Relaxed structures from a DFT study of a Si vacancy near the interface of SiO2 on Si(001) under 1.5% biaxial tension

They can include metastable forms and reference structures, such as a clean host or a free molecule. Learned potentials proposed many of the starting structures, and made any amorphous part.

A periodic cell (H6O69Si132, charge -1, net moment 1 μB), relaxed in r2SCAN:
207
Lattice="11.0519 0 0 0 11.0519 0 0.5807 0.1501 29.684" pbc="T T T"
O 2.82 8.337 0.183
O 8.415 2.76 0.282
Si 1.664 7.231 0.638
Si 1.286 1.308 0.748
Si 4.435 4.191 0.682
Si 3.948 9.467 0.661
Si 7.326 1.618 0.798
Si 7.545 7.534 0.797
Si 9.268 9.273 0.761
Si 9.532 3.837 0.877
Si 2.84 5.525 1.879
Si 2.837 0.042 2.001
Si 8.412 5.626 1.979
Si 0.064 8.348 1.985
Si 5.63 8.365 1.966
Si 5.732 2.834 2.08
Si 8.393 11.038 2.104
Si 11.063 2.663 2.193
Si 4.26 1.425 3.339
Si 1.472 4.17 3.33
Si 4.25 6.901 3.288
Si 7.048 4.26 3.408
Si 9.821 6.914 3.38
Si 1.439 9.727 3.365
Si 6.915 9.751 3.418
Si 9.735 1.313 3.535
Si 2.871 2.805 4.685
Si 0.118 5.541 4.738
Si 5.61 5.583 4.726
Si 2.845 8.299 4.661
Si 8.365 8.316 4.686
Si 5.59 0.083 4.778
Si 8.38 2.819 4.765
Si 0.103 11.029 4.813
Si 4.218 9.682 6.049
Si 1.489 1.42 6.06
Si 6.982 1.478 6.125
Si 4.24 4.188 6.061
Si 9.775 4.183 6.106
Si 1.467 6.941 6.083
Si 6.998 6.957 6.077
Si 9.732 9.661 6.098
Si 8.373 0.038 7.417
Si 11.158 2.785 7.42
Si 2.867 5.565 7.411
Si 8.368 5.573 7.448
Si 5.613 8.332 7.427
Si 2.851 11.073 7.388
Si 5.626 2.884 7.477
Si 11.075 8.277 7.465
Si 4.227 1.436 8.706
Si 1.484 4.172 8.746
Si 1.447 9.695 8.719
Si 9.76 1.415 8.767
Si 4.252 6.922 8.785
Si 7.002 9.718 8.776
Si 6.978 4.309 8.892
Si 9.646 6.95 8.885
Si 5.595 0.077 10.04
Si 2.88 2.781 10.077
Si 8.378 2.813 10.114
Si 11.141 5.533 10.083
Si 2.838 8.326 10.052
Si 11.164 11.066 10.084
Si 5.635 5.752 10.338
Si 8.183 8.316 10.297
Si 1.585 1.321 11.392
Si 6.977 1.411 11.431
Si 4.292 4.146 11.398
Si 1.519 6.872 11.403
Si 4.332 9.634 11.355
Si 9.771 9.65 11.359
Si 9.859 4.099 11.451
Si 5.939 8.036 12.175
Si 11.278 2.687 12.734
Si 2.953 5.506 12.744
Si 11.13 8.214 12.688
Si 8.361 11.001 12.662
Si 5.642 2.808 12.836
Si 2.963 11.008 12.796
Si 8.542 5.434 12.86
Si 4.491 6.975 13.845
Si 9.773 1.298 13.913
Si 7.001 9.497 13.888
Si 1.497 9.537 13.974
Si 1.612 4.087 14.073
Si 4.304 1.385 14.216
Si 7.09 4.176 14.199
Si 9.851 6.867 14.183
Si 2.968 8.214 15.246
Si 11.077 10.871 15.21
Si 8.55 2.682 15.362
Si 11.305 5.43 15.428
Si 5.849 5.823 15.427
Si 8.387 8.29 15.409
Si 5.739 10.95 15.379
Si 3.124 2.985 15.585
O 1.073 0.853 15.939
Si 10.301 3.664 16.612
Si 4.149 9.694 16.615
Si 7.416 1.104 16.681
Si 4.295 4.689 16.655
Si 1.87 6.62 16.671
Si 9.532 9.864 16.675
Si 0.86 2.012 17.046
Si 7.043 7.195 17.02
O 2.381 2.602 17.056
O 3.08 5.655 17.244
O 8.499 11.034 17.235
H 3.237 10.631 17.334
O 6.844 1.997 17.944
O 5.133 4.062 17.915
O 1.088 7.303 17.948
H 9.921 4.021 17.995
O 10.124 9.067 17.993
Si 5.516 8.621 18.137
O 0.37 1.232 18.381
Si 6.438 3.421 18.612
O 7.686 4.48 18.651
O 9.71 6.505 18.721
Si 10.774 7.75 18.692
Si 8.127 6.056 18.875
O 6.112 9.915 18.995
O 4.901 7.613 19.3
Si 11.145 1.201 19.962
O 5.981 3.106 20.122
O 11.194 8.218 20.193
O 9.547 1.142 20.306
O 4.845 0.746 20.541
O 7.854 6.326 20.479
Si 5.808 10.5 20.478
O 0.728 10.866 20.543
O 0.763 2.541 20.553
O 3.381 2.897 20.753
Si 4.701 7.758 20.903
Si 4.864 2.311 20.97
O 1.759 4.953 21.139
O 7.221 10.971 21.096
O 3.175 7.318 21.248
Si 11.109 9.518 21.155
Si 1.93 3.327 21.342
O 5.061 9.301 21.301
Si 8.77 0.202 21.389
O 9.539 9.829 21.441
O 5.669 6.784 21.754
Si 7.149 6.164 21.934
Si 2.451 6.108 22.048
O 7.077 4.61 22.423
O 5.346 2.527 22.506
O 0.799 9.2 22.552
O 8.87 0.944 22.814
O 1.726 2.868 22.876
O 3.597 5.308 22.867
O 1.409 6.723 23.121
O 7.891 7.011 23.111
Si 6.312 3.514 23.355
H 2.15 3.351 23.592
Si 0.707 8.065 23.695
O 10.228 7.729 24.023
O 7.329 2.568 24.192
Si 8.231 1.22 24.261
O 5.413 4.341 24.424
Si 4.034 5.175 24.405
Si 8.75 7.293 24.456
O 7.35 10.959 24.696
O 4.215 6.642 25.048
O 1.412 8.588 25.043
O 2.812 4.331 25.076
O 9.482 1.501 25.255
O 8.841 5.902 25.304
O 8.135 8.506 25.369
O 5.61 8.907 25.471
H 2.87 10.611 25.492
Si 7.039 9.681 25.665
O 0.806 2.764 25.886
Si 4.695 7.734 26.149
Si 2.216 9.47 26.141
Si 10.366 2.278 26.362
Si 2.087 3.642 26.353
O 9.559 3.655 26.722
Si 9.129 5.231 26.754
O 3.376 8.474 26.752
O 3.204 2.698 27.043
O 5.426 4.181 27.152
O 5.551 6.878 27.246
O 7.02 10.335 27.16
O 1.652 4.836 27.34
O 1.182 10.057 27.256
O 10.35 6.08 27.44
O 10.61 1.173 27.538
O 5.433 1.462 27.479
O 7.751 5.367 27.59
Si 4.657 2.864 27.737
Si 6.157 5.48 27.83
Si 6.233 0.241 28.216
Si 0.595 5.592 28.301
Si 11.267 10.907 28.255
O 10.135 9.909 28.868
O 1.405 6.803 29.008
H 7.827 7.451 29.045
O 5.179 10.352 29.017
O 7.307 0.961 29.183
O 4.476 3.184 29.315
O 11.079 4.508 29.347
H 2.409 2.402 29.449
O 5.867 5.412 29.428
O 1.037 0.339 29.554

A periodic cell (H6O69Si132, charge -1, net moment 1 μB), relaxed in r2SCAN:
207
Lattice="11.0519 0 0 0 11.0519 0 0.5807 0.1501 29.684" pbc="T T T"
O 2.837 8.348 0.181
O 8.431 2.774 0.279
Si 1.679 7.245 0.641
Si 1.301 1.322 0.745
Si 4.451 4.211 0.684
Si 3.963 9.479 0.66
Si 7.342 1.633 0.799
Si 7.569 7.548 0.795
Si 9.286 9.294 0.764
Si 9.547 3.85 0.878
Si 2.858 5.542 1.886
Si 2.85 0.054 1.997
Si 8.434 5.643 1.981
Si 0.08 8.365 1.986
Si 5.647 8.37 1.958
Si 8.415 0.012 2.113
Si 5.753 2.854 2.08
Si 11.08 2.678 2.193
Si 4.281 1.437 3.327
Si 1.486 4.183 3.329
Si 4.266 6.918 3.299
Si 7.066 4.282 3.411
Si 9.847 6.926 3.384
Si 1.447 9.747 3.365
Si 6.945 9.746 3.402
Si 9.75 1.353 3.555
Si 5.618 0.073 4.741
Si 2.887 2.814 4.674
Si 0.144 5.558 4.748
Si 5.636 5.603 4.737
Si 2.844 8.316 4.663
Si 8.395 8.325 4.691
Si 8.407 2.88 4.795
Si 0.113 11.048 4.819
Si 4.253 4.195 6.046
Si 4.233 9.701 6.023
Si 1.504 1.441 6.055
Si 7.011 1.456 6.071
Si 1.472 6.962 6.104
Si 7.04 6.968 6.094
Si 9.768 9.659 6.113
Si 9.794 4.269 6.167
Si 2.882 0.039 7.366
Si 8.4 0.045 7.403
Si 5.644 2.829 7.394
Si 11.172 2.808 7.42
Si 2.881 5.574 7.408
Si 5.625 8.34 7.396
Si 11.085 8.285 7.526
Si 8.437 5.719 7.576
Si 4.224 1.46 8.69
Si 1.469 4.215 8.749
Si 7.05 4.181 8.74
Si 1.524 9.693 8.701
Si 6.931 9.796 8.695
Si 9.815 1.387 8.76
Si 4.295 6.918 8.762
Si 9.626 7.234 9.203
Si 5.571 0.089 10.043
Si 2.873 2.807 10.073
Si 8.421 2.774 10.085
Si 5.69 5.524 10.104
Si 11.131 5.584 10.12
Si 2.888 8.305 10.07
Si 11.212 11.023 10.072
Si 9.825 9.355 11.02
Si 7.252 6.9 11.179
Si 1.574 1.343 11.385
Si 7.016 1.365 11.396
Si 4.332 4.105 11.404
Si 1.582 6.835 11.423
Si 4.29 9.692 11.397
Si 9.838 4.116 11.451
Si 8.397 10.797 12.44
Si 5.774 8.247 12.537
Si 11.145 8.175 12.635
Si 11.248 2.685 12.706
Si 8.424 5.508 12.74
Si 5.677 2.76 12.826
Si 3.001 5.476 12.752
Si 2.919 11.043 12.805
Si 9.763 1.17 13.767
Si 4.416 6.956 13.979
Si 1.467 9.527 13.952
Si 7.037 9.595 13.986
Si 1.604 4.073 14.054
Si 9.824 6.848 14.123
Si 4.295 1.393 14.216
Si 7.099 4.164 14.162
Si 8.543 2.59 15.232
Si 11.053 10.848 15.181
Si 2.894 8.224 15.3
Si 11.276 5.423 15.391
Si 8.403 8.276 15.415
Si 5.728 11.001 15.428
Si 5.859 5.789 15.459
Si 3.106 2.986 15.575
O 1.039 0.851 15.894
Si 10.264 3.614 16.507
Si 4.129 9.702 16.628
Si 7.424 1.113 16.677
Si 4.279 4.672 16.671
Si 1.828 6.603 16.687
Si 9.534 9.858 16.68
Si 0.833 2 17.013
O 2.355 2.584 17.037
Si 7.039 7.2 17.023
O 3.055 5.643 17.234
O 8.493 11.026 17.23
H 3.243 10.655 17.359
O 6.897 2.037 17.932
O 5.103 4.035 17.937
H 9.764 3.96 17.855
O 1.067 7.263 17.983
O 10.135 9.069 18
Si 5.507 8.625 18.141
O 11.399 1.228 18.356
Si 6.435 3.43 18.621
O 7.658 4.511 18.671
O 9.694 6.505 18.732
Si 10.761 7.746 18.711
Si 8.109 6.079 18.89
O 6.104 9.921 18.997
O 4.904 7.612 19.305
Si 11.141 1.203 19.941
O 5.99 3.089 20.128
O 11.177 8.218 20.211
O 9.545 1.15 20.299
O 0.772 2.541 20.524
O 7.843 6.359 20.493
Si 5.805 10.503 20.483
O 0.724 10.868 20.524
O 4.838 0.745 20.554
O 3.386 2.906 20.752
Si 4.696 7.761 20.907
Si 4.864 2.312 20.977
O 1.755 4.956 21.131
O 7.22 10.977 21.093
O 3.168 7.324 21.242
Si 11.107 9.529 21.159
Si 1.927 3.33 21.329
O 5.06 9.302 21.305
Si 8.768 0.218 21.388
O 9.541 9.847 21.454
O 5.656 6.787 21.768
Si 7.141 6.178 21.947
Si 2.442 6.113 22.042
O 7.078 4.62 22.422
O 5.344 2.536 22.513
O 0.806 9.219 22.552
O 8.864 0.971 22.808
O 1.712 2.868 22.861
O 3.587 5.316 22.865
O 1.399 6.732 23.111
O 7.879 7.025 23.125
Si 6.312 3.526 23.358
H 2.138 3.348 23.579
Si 0.707 8.077 23.69
O 10.224 7.749 24.011
O 7.328 2.585 24.199
Si 8.234 1.238 24.261
O 5.413 4.36 24.421
Si 4.032 5.189 24.401
Si 8.753 7.309 24.461
O 7.358 10.973 24.694
O 4.215 6.658 25.042
O 1.413 8.589 25.042
O 2.815 4.341 25.074
O 9.488 1.519 25.251
O 8.856 5.919 25.307
O 8.143 8.522 25.377
O 5.617 8.922 25.466
H 2.868 10.618 25.471
Si 7.046 9.697 25.665
O 0.815 2.776 25.887
Si 4.701 7.75 26.142
Si 2.22 9.48 26.132
Si 10.373 2.293 26.36
Si 2.095 3.655 26.354
O 9.569 3.671 26.722
O 3.383 8.492 26.745
Si 9.14 5.247 26.757
O 3.213 2.714 27.046
O 5.434 4.198 27.151
O 5.559 6.893 27.237
O 1.189 10.073 27.246
O 7.027 10.353 27.158
O 1.661 4.852 27.337
O 10.36 6.095 27.446
O 10.615 1.187 27.535
O 5.445 1.481 27.484
O 7.759 5.383 27.588
Si 4.667 2.882 27.74
Si 6.165 5.497 27.827
Si 6.244 0.258 28.218
Si 0.607 5.606 28.303
Si 11.278 10.924 28.251
O 10.149 9.925 28.869
O 1.42 6.814 29.013
H 7.863 7.458 29.042
O 5.19 10.368 29.018
O 7.321 0.974 29.186
O 4.49 3.204 29.317
O 11.095 4.519 29.347
O 5.876 5.434 29.425
O 1.056 0.357 29.544
H 2.425 2.422 29.452

A periodic cell (H6O69Si132), relaxed in r2SCAN:
207
Lattice="11.0519 0 0 0 11.0519 0 0.5807 0.1501 29.684" pbc="T T T"
O 2.861 8.314 0.189
O 8.454 2.74 0.291
Si 1.702 7.211 0.642
Si 1.324 1.281 0.747
Si 4.477 4.185 0.679
Si 3.986 9.444 0.662
Si 7.363 1.601 0.802
Si 7.595 7.506 0.803
Si 9.314 9.255 0.765
Si 9.574 3.813 0.879
Si 2.885 5.512 1.886
Si 2.873 0.013 2.007
Si 8.462 5.602 1.988
Si 0.12 8.334 2
Si 5.669 8.332 1.963
Si 5.773 2.822 2.082
Si 8.432 11.015 2.105
Si 0.056 2.639 2.193
Si 4.303 1.4 3.33
Si 1.517 4.148 3.319
Si 4.287 6.88 3.31
Si 7.094 4.241 3.416
Si 9.872 6.899 3.38
Si 1.508 9.698 3.4
Si 6.96 9.708 3.406
Si 9.788 1.277 3.532
Si 2.909 2.78 4.671
Si 0.176 5.529 4.727
Si 5.658 5.571 4.738
Si 2.915 8.278 4.733
Si 8.416 8.293 4.69
Si 5.632 0.03 4.754
Si 8.431 2.785 4.753
Si 0.151 10.995 4.827
Si 4.269 4.168 6.04
Si 1.549 1.387 6.053
Si 7.021 1.41 6.07
Si 9.848 4.153 6.066
Si 1.481 6.92 6.125
Si 7.06 6.94 6.092
Si 9.773 9.633 6.118
Si 4.338 9.658 6.129
Si 8.445 0.054 7.416
Si 0.184 2.788 7.389
Si 5.627 2.766 7.379
Si 8.408 5.499 7.402
Si 2.927 5.566 7.415
Si 2.885 11.024 7.401
Si 11.036 8.232 7.544
Si 5.828 8.35 7.561
Si 4.269 1.376 8.701
Si 9.837 1.44 8.726
Si 7.023 4.11 8.713
Si 1.555 4.15 8.728
Si 1.466 9.657 8.736
Si 4.332 6.94 8.767
Si 9.598 6.81 8.953
Si 7.298 9.781 8.988
Si 5.666 0.073 10.088
Si 2.923 2.754 10.077
Si 8.418 2.777 10.09
Si 5.698 5.505 10.067
Si 11.177 5.468 10.085
Si 2.887 8.31 10.071
Si 11.159 11.064 10.059
Si 9.497 9.697 11.051
Si 7.294 6.837 11.165
Si 1.555 1.35 11.39
Si 4.295 4.155 11.409
Si 1.484 6.898 11.376
Si 4.293 9.71 11.39
Si 6.956 1.482 11.455
Si 9.847 4.095 11.457
Si 5.815 8.296 12.505
Si 10.956 8.254 12.507
Si 8.321 11.028 12.614
Si 11.257 2.709 12.73
Si 2.937 5.552 12.716
Si 8.451 5.501 12.753
Si 2.898 11.056 12.798
Si 5.615 2.846 12.867
Si 9.755 1.304 13.881
Si 4.413 6.991 13.931
Si 1.366 9.561 13.869
Si 1.598 4.123 14.049
Si 7 9.652 14.023
Si 9.792 6.906 14.11
Si 4.254 1.424 14.225
Si 7.064 4.221 14.188
Si 2.847 8.265 15.214
Si 11.034 10.895 15.201
Si 8.512 2.696 15.319
Si 11.257 5.469 15.368
Si 8.376 8.321 15.426
Si 5.833 5.851 15.456
Si 5.669 11.036 15.456
Si 3.089 3.029 15.58
O 1.052 0.872 15.906
Si 10.269 3.684 16.555
Si 1.806 6.653 16.645
Si 4.056 9.719 16.611
Si 7.378 1.158 16.698
Si 4.259 4.723 16.667
Si 9.509 9.905 16.693
Si 0.826 2.028 17.021
O 2.34 2.633 17.038
Si 7.015 7.241 17.03
O 3.032 5.701 17.204
O 8.459 11.074 17.221
H 3.155 10.647 17.353
O 5.085 4.098 17.933
H 9.862 4.062 17.924
O 1.039 7.339 17.919
O 6.836 2.065 17.953
O 10.098 9.12 18.013
Si 5.456 8.646 18.128
O 11.379 1.255 18.353
Si 6.404 3.475 18.631
O 7.646 4.537 18.645
O 9.68 6.548 18.704
Si 10.745 7.79 18.697
Si 8.101 6.103 18.89
O 6.037 9.96 18.956
O 4.885 7.625 19.295
Si 11.133 1.221 19.945
O 5.957 3.149 20.136
O 11.188 8.24 20.191
O 9.539 1.161 20.297
O 4.841 0.776 20.548
O 0.762 2.562 20.517
O 7.852 6.361 20.493
Si 5.789 10.523 20.463
O 0.725 10.886 20.516
O 3.37 2.915 20.775
Si 4.693 7.773 20.904
Si 4.854 2.337 20.99
O 7.224 10.965 21.044
O 1.751 4.973 21.13
O 3.171 7.331 21.245
Si 11.113 9.544 21.153
Si 1.91 3.348 21.339
O 5.055 9.318 21.285
Si 8.761 0.217 21.378
O 9.545 9.853 21.443
O 5.666 6.803 21.753
Si 2.446 6.12 22.047
Si 7.146 6.184 21.95
O 7.079 4.627 22.425
O 5.353 2.541 22.52
O 0.814 9.225 22.542
O 8.836 0.961 22.801
O 1.673 2.89 22.867
O 3.591 5.317 22.866
O 1.406 6.741 23.117
O 7.888 7.026 23.127
Si 6.321 3.531 23.366
H 2.109 3.356 23.588
Si 0.716 8.089 23.688
O 10.233 7.763 24.009
O 7.335 2.587 24.208
Si 8.23 1.232 24.264
O 5.419 4.362 24.427
Si 4.033 5.183 24.403
Si 8.767 7.308 24.461
O 7.354 10.97 24.706
O 4.213 6.649 25.05
O 1.428 8.606 25.033
O 2.82 4.324 25.073
O 9.495 1.504 25.244
O 8.882 5.916 25.305
O 8.151 8.514 25.38
O 5.623 8.908 25.478
H 2.897 10.62 25.495
Si 7.052 9.684 25.668
O 0.827 2.75 25.894
Si 2.236 9.478 26.136
Si 4.704 7.736 26.151
Si 10.38 2.273 26.358
Si 2.107 3.632 26.353
O 9.58 3.655 26.72
Si 9.155 5.233 26.751
O 3.387 8.478 26.756
O 3.227 2.695 27.047
O 5.451 4.175 27.155
O 5.56 6.873 27.247
O 7.042 10.331 27.168
O 1.677 4.828 27.341
O 1.201 10.061 27.253
O 10.613 1.165 27.538
O 5.457 1.457 27.493
O 10.372 6.071 27.46
O 7.771 5.372 27.58
Si 4.681 2.86 27.739
Si 6.179 5.479 27.823
Si 6.258 0.234 28.222
Si 0.623 5.578 28.305
Si 11.283 10.904 28.25
O 10.166 9.893 28.876
O 1.435 6.784 29.025
O 5.208 10.344 29.03
H 7.887 7.414 29.052
O 7.333 0.947 29.196
O 4.506 3.181 29.321
O 11.12 4.489 29.356
O 5.903 5.408 29.427
H 2.472 2.371 29.46
O 1.053 0.335 29.554

A periodic cell (H6O69Si132), relaxed in r2SCAN:
207
Lattice="11.0519 0 0 0 11.0519 0 0.5807 0.1501 29.684" pbc="T T T"
O 2.839 8.314 0.189
O 8.434 2.738 0.292
Si 1.682 7.209 0.638
Si 1.304 1.281 0.747
Si 4.457 4.173 0.677
Si 3.966 9.445 0.66
Si 7.344 1.596 0.8
Si 7.573 7.5 0.807
Si 9.286 9.249 0.762
Si 9.554 3.812 0.878
Si 2.86 5.503 1.877
Si 2.852 0.013 2.007
Si 8.444 5.597 1.996
Si 0.085 8.325 1.988
Si 5.647 8.332 1.959
Si 5.75 2.811 2.08
Si 8.409 11.013 2.104
Si 11.087 2.64 2.193
Si 4.281 1.397 3.338
Si 1.498 4.144 3.326
Si 4.26 6.878 3.291
Si 7.066 4.234 3.412
Si 9.863 6.885 3.393
Si 1.455 9.7 3.373
Si 6.938 9.708 3.407
Si 9.755 1.289 3.53
Si 2.89 2.78 4.682
Si 5.625 5.564 4.721
Si 2.852 8.271 4.677
Si 8.392 8.281 4.681
Si 5.605 0.027 4.759
Si 8.401 2.792 4.761
Si 0.169 5.512 4.754
Si 0.118 11.006 4.814
Si 1.508 1.396 6.055
Si 7.002 1.413 6.085
Si 4.255 4.173 6.054
Si 9.808 4.157 6.095
Si 1.504 6.912 6.136
Si 7.019 6.931 6.07
Si 4.227 9.649 6.056
Si 9.754 9.625 6.096
Si 5.622 2.799 7.4
Si 11.186 2.765 7.415
Si 8.39 5.538 7.425
Si 5.641 8.305 7.429
Si 2.853 11.04 7.387
Si 8.398 11.057 7.402
Si 2.942 5.546 7.478
Si 11.072 8.25 7.497
Si 4.21 1.431 8.685
Si 9.807 1.356 8.74
Si 1.486 9.642 8.737
Si 7.04 4.135 8.764
Si 1.488 4.172 8.754
Si 6.975 9.738 8.765
Si 4.394 6.892 8.88
Si 9.6 6.926 8.915
Si 5.581 0.111 10.03
Si 8.421 2.729 10.071
Si 2.871 2.772 10.072
Si 11.129 5.531 10.088
Si 2.904 8.297 10.089
Si 11.177 11.02 10.08
Si 5.837 5.472 10.283
Si 8.101 8.358 10.324
Si 1.536 1.348 11.388
Si 6.973 1.42 11.429
Si 4.31 4.105 11.414
Si 9.8 4.104 11.417
Si 1.515 6.879 11.399
Si 4.286 9.745 11.379
Si 9.736 9.661 11.387
Si 5.961 8.388 12.362
Si 11.251 2.74 12.727
Si 8.281 5.422 12.651
Si 2.991 5.542 12.711
Si 11.097 8.211 12.678
Si 8.37 11.061 12.688
Si 2.891 11.061 12.816
Si 5.616 2.771 12.867
Si 4.535 7.02 13.819
Si 9.78 1.352 13.928
Si 1.605 4.141 14.04
Si 9.687 6.862 14.041
Si 1.454 9.549 13.972
Si 7.014 9.678 14.035
Si 4.243 1.402 14.241
Si 7.043 4.171 14.196
Si 2.969 8.245 15.209
Si 11.06 10.9 15.224
Si 11.216 5.466 15.328
Si 8.531 2.713 15.366
Si 5.84 5.854 15.421
Si 8.37 8.311 15.417
Si 5.669 11.036 15.475
Si 3.083 3.025 15.577
O 1.061 0.882 15.943
Si 10.285 3.708 16.586
Si 4.255 4.729 16.631
Si 1.811 6.658 16.595
Si 4.102 9.697 16.649
Si 7.381 1.155 16.712
Si 9.512 9.896 16.687
Si 0.834 2.046 17.048
O 2.35 2.647 17.049
Si 7.025 7.22 17.025
O 3.002 5.673 17.174
O 8.458 11.06 17.218
H 3.151 10.603 17.357
O 5.112 4.115 17.882
O 1.039 7.347 17.867
O 6.835 2.053 17.972
H 9.913 4.111 17.957
O 10.094 9.115 18.01
Si 5.495 8.631 18.156
O 11.38 1.274 18.376
Si 6.403 3.48 18.62
O 7.66 4.524 18.649
O 9.692 6.544 18.709
Si 10.758 7.786 18.678
Si 8.114 6.092 18.888
O 6.095 9.932 18.99
O 4.907 7.611 19.313
Si 11.124 1.222 19.966
O 5.919 3.177 20.118
O 11.223 8.236 20.166
O 9.528 1.149 20.31
O 4.854 0.775 20.522
O 7.848 6.355 20.487
Si 5.8 10.517 20.48
O 0.722 10.886 20.525
O 0.738 2.563 20.551
O 3.35 2.889 20.781
Si 4.699 7.769 20.92
Si 4.844 2.333 20.977
O 1.752 4.967 21.14
Si 11.117 9.53 21.14
O 7.217 10.966 21.097
O 3.176 7.322 21.252
O 5.042 9.321 21.295
Si 8.767 0.193 21.392
Si 1.9 3.341 21.357
O 9.541 9.822 21.413
O 5.674 6.809 21.775
Si 7.152 6.178 21.949
Si 2.45 6.113 22.056
O 7.078 4.62 22.42
O 5.355 2.531 22.503
O 0.804 9.209 22.535
O 8.878 0.914 22.825
O 1.672 2.892 22.888
O 3.595 5.307 22.87
O 1.412 6.735 23.127
O 7.909 7.015 23.118
Si 6.322 3.517 23.354
H 2.113 3.358 23.607
Si 0.718 8.084 23.692
O 10.24 7.753 24.032
O 7.343 2.566 24.18
Si 8.236 1.212 24.267
O 5.42 4.338 24.424
Si 4.038 5.167 24.407
Si 8.769 7.297 24.465
O 7.347 10.959 24.71
O 1.436 8.619 25.027
O 2.819 4.316 25.078
O 4.219 6.632 25.055
O 9.487 1.494 25.26
O 8.868 5.902 25.304
O 8.143 8.502 25.379
O 5.616 8.897 25.478
H 2.904 10.624 25.524
Si 7.044 9.672 25.671
O 0.817 2.747 25.897
Si 2.236 9.476 26.146
Si 4.7 7.724 26.155
Si 10.374 2.266 26.367
Si 2.1 3.626 26.356
O 9.57 3.647 26.727
Si 9.145 5.224 26.752
O 3.381 8.464 26.759
O 3.218 2.684 27.046
O 5.441 4.168 27.154
O 7.031 10.317 27.171
O 1.67 4.819 27.348
O 5.555 6.867 27.254
O 1.194 10.05 27.262
O 10.364 6.067 27.449
O 10.612 1.16 27.546
O 5.45 1.449 27.483
O 7.763 5.364 27.584
Si 4.672 2.85 27.735
Si 6.17 5.469 27.827
Si 6.245 0.227 28.218
Si 0.61 5.574 28.303
Si 11.273 10.894 28.256
O 10.148 9.887 28.874
O 1.418 6.785 29.017
O 5.189 10.342 29.026
H 7.868 7.395 29.057
O 7.319 0.942 29.191
O 4.493 3.167 29.317
O 11.097 4.492 29.354
O 5.889 5.395 29.43
H 2.442 2.371 29.453
O 1.039 0.322 29.565
